Relaxed surfaces of BaSiO3 (C2/c)

Miller indices refer to the conventional cell with roughly a = 13.0 Å, b = 7.5 Å, c = 11.4 Å, beta = 112.0°. A slab's termination, or an adsorbate's site, needn't be the most stable one. Unless it was free, the lattice is the bulk crystal's, which may come from another functional.

A (001) slab (24 Ba, 72 O and 24 Si atoms), relaxed in r2SCAN:
120
Lattice="7.4976 0 0 0.0304 13.0037 0 0 0 36.8815" pbc="T T F"
Ba 3.577 4.32 8.266
Ba 6.324 0.203 8.687
O 5.017 6.285 9.072
O 4.905 2.277 9.167
O 1.434 4.191 9.154
O 1.18 8.59 9.164
Ba 6.261 8.563 9.208
O 5.327 10.966 9.202
O 1.1 0.171 9.336
Si 1.774 9.294 10.449
O 3.427 9.537 10.387
Si 0.616 4.223 10.506
O 7.111 5.558 10.546
Si 5.482 5.815 10.535
Si 4.36 10.906 10.486
O 3.373 12.219 10.518
Si 5.398 2.79 10.605
O 7.037 2.944 10.572
O 1.134 10.833 10.582
Si 1.711 12.403 10.591
O 4.765 4.331 10.773
O 5.202 6.807 11.752
O 5.033 1.989 11.933
O 1.398 4.229 11.915
O 1.424 8.605 11.877
O 5.155 10.811 11.886
O 1.37 12.98 12.06
Ba 0.256 6.522 13.1
Ba 3.861 8.661 13.145
Ba 0.092 2.085 13.18
Ba 0.07 10.747 13.166
Ba 3.944 12.97 13.203
Ba 3.683 4.172 13.267
O 6.364 4.234 14.317
O 2.578 6.439 14.421
O 6.423 8.661 14.376
O 2.654 10.71 14.402
O 2.614 2.143 14.451
O 6.304 12.932 14.467
Si 6.038 4.88 15.739
Si 2.242 1.461 15.846
O 4.377 5.121 15.809
Si 3.352 6.449 15.823
O 6.672 6.431 15.752
O 4.389 7.763 15.794
Si 6.049 7.985 15.772
Si 2.278 11.364 15.806
O 0.619 11.6 15.832
O 2.904 12.92 15.826
O 0.587 1.236 15.859
Si 7.079 12.918 15.864
O 6.45 4.193 17.125
O 2.651 2.129 17.236
O 2.595 6.449 17.226
O 6.45 8.638 17.174
O 2.678 10.697 17.202
O 6.327 12.915 17.272
Ba 3.925 4.141 18.416
Ba 0.172 6.428 18.404
Ba 3.919 8.702 18.431
Ba 0.125 2.195 18.465
Ba 0.161 10.638 18.451
Ba 3.908 12.913 18.477
O 1.399 4.208 19.645
O 5.25 6.425 19.61
O 1.402 8.644 19.68
O 5.128 10.702 19.708
O 1.485 12.892 19.656
O 5.097 2.144 19.757
Si 1.808 4.875 21.036
O 3.462 5.1 21.022
Si 4.498 6.422 21.017
O 3.461 7.74 21.049
O 7.17 1.215 21.072
Si 5.509 1.457 21.142
O 1.176 6.42 21.056
Si 1.802 7.976 21.075
Si 5.528 11.355 21.109
O 7.188 11.578 21.088
Si 0.728 12.891 21.059
O 4.905 12.909 21.129
O 1.436 4.193 22.431
O 5.273 6.408 22.414
O 1.425 8.63 22.479
O 5.155 10.679 22.505
O 1.502 12.901 22.461
O 5.183 2.102 22.565
Ba 0.367 2.165 23.615
Ba 3.958 4.252 23.701
Ba 0.136 6.37 23.678
Ba 4.01 8.594 23.715
Ba 0.219 10.68 23.737
Ba 3.824 12.818 23.782
O 2.71 6.36 24.821
O 6.514 4.347 24.948
O 2.651 2.108 24.966
O 6.422 8.529 24.995
O 2.656 10.736 25.005
O 6.375 12.533 25.129
O 6.782 2.006 26.108
Si 6.065 0.521 26.346
O 4.436 0.779 26.336
O 4.51 3.393 26.309
Si 6.149 3.547 26.277
Si 2.369 6.938 26.291
O 2.946 8.507 26.299
Si 3.434 2.113 26.376
O 0.707 7.121 26.363
Si 7.217 8.434 26.396
Si 2.306 10.046 26.432
O 0.652 9.803 26.494
O 2.949 6.165 27.546
O 2.615 2.145 27.727
O 6.642 4.059 27.715
O 6.251 8.374 27.68
O 2.9 10.751 27.718
Ba 5.316 10.777 27.674
O 6.53 0.052 27.81
Ba 5.223 6.134 28.194
Ba 0.472 2.016 28.615

A (023) slab (24 Ba, 72 O and 24 Si atoms), relaxed in r2SCAN with the first 55 atoms held:
120
Lattice="12.9774 0 0 2.2728 15.4238 0 0 0 28.5999" pbc="T T F"
Si 5.435 3.559 12.013
Si 1.771 11.11 12.213
Si 4.883 11.06 12.16
O 1.186 4.987 12.537
O 5.457 5.077 12.506
O 9.723 5.046 12.6
O 4.115 2.822 12.73
O 6.754 2.793 12.699
O 5.567 12.291 12.918
Ba 3.418 14.113 12.947
O 11.901 0.425 13.029
O 9.837 12.254 13.006
O 14.104 12.35 12.981
Ba 12.006 14.052 13.018
O 7.635 0.329 13.054
O 3.195 0.388 13.117
Ba 7.617 13.99 13.089
O 2.007 9.886 13.336
O 4.647 9.857 13.305
O 12.016 7.633 13.435
O 3.305 7.602 13.53
O 7.576 7.692 13.498
Si 6.991 1.57 13.822
Si 3.879 1.619 13.875
Si 3.327 9.121 14.022
Ba 3.236 5.042 14.243
O 5.435 1.137 14.276
Ba 7.625 4.967 14.3
O 9.815 8.798 14.324
Ba 12.014 4.892 14.357
Si 11.923 0.814 14.578
Si 11.371 8.315 14.725
Si 8.26 8.365 14.778
O 7.674 2.243 15.101
O 11.945 2.333 15.07
O 3.235 2.302 15.165
O 0.266 0.049 15.264
O 10.604 0.078 15.295
O 12.055 9.546 15.483
O 7.615 9.606 15.546
Ba 9.907 11.369 15.511
O 3.349 9.509 15.57
Ba 5.517 11.307 15.582
O 3.419 13.008 15.619
O 7.686 13.105 15.594
Ba 14.105 11.245 15.653
O 11.957 13.068 15.682
O 8.496 7.141 15.901
O 11.135 7.112 15.87
O 5.527 4.889 16
O 1.087 4.947 16.063
O 9.794 4.858 16.094
Si 2.775 14.249 16.387
Si 12.64 14.298 16.44
Si 9.815 6.376 16.587
O 11.939 6.319 7.869
O 12.033 13.074 8.461
O 6.975 14.43 8.951
O 9.769 14.483 9.228
Ba 12.1 10.644 9.266
Si 11.983 6.371 9.401
Si 11.317 13.925 9.572
Si 8.238 14.244 9.876
Ba 3.707 1.251 10.135
O 12.03 7.864 10.139
O 13.277 5.541 10.163
O 10.643 5.684 10.229
O 12.072 15.178 10.302
Ba 7.737 1.597 10.364
Ba 11.736 1.51 10.52
O 5.437 3.148 10.479
O 9.78 3.123 10.631
O 1.094 2.907 10.651
O 8.463 12.814 10.761
O 11.087 12.814 10.831
O 9.933 10.466 10.917
O 5.777 0.009 11.003
O 5.559 10.198 11.024
O 13.964 10.41 11.025
Si 13.508 4.292 11.225
Si 10.41 4.447 11.279
Si 9.762 11.982 11.403
Ba 9.926 7.959 11.576
Ba 14.002 7.704 11.718
O 11.938 3.925 11.756
Ba 5.6 7.811 11.836
O 3.322 11.597 11.835
Ba 9.697 2.283 16.519
Ba 5.331 2.138 16.825
Ba 1.265 2.243 16.751
O 14.187 13.808 16.836
O 3.333 6.026 16.91
Si 7.736 13.426 17.154
Si 4.882 5.513 17.329
Si 1.769 5.604 17.374
O 3.544 14.955 17.591
O 11.88 15.061 17.635
O 9.039 12.577 17.788
O 6.405 12.699 17.812
O 7.866 14.911 17.795
O 5.546 6.844 17.949
O 1.159 6.974 17.973
Ba 3.574 8.462 17.953
O 9.858 6.786 18.123
Ba 11.878 8.304 18.166
Ba 7.588 8.472 18.156
O 9.891 10.089 18.256
O 5.429 10.295 18.335
O 3.274 2.058 18.358
O 4.643 4.285 18.408
O 2.001 4.369 18.455
Si 9.252 11.375 18.982
Si 6.143 11.566 19.055
Si 3.306 3.513 19.158
Ba 10.142 14.435 19.325
Ba 5.349 14.878 19.294
O 7.692 10.996 19.4
O 10.101 12.152 20.076
O 5.454 12.431 20.173
O 3.342 3.42 20.696
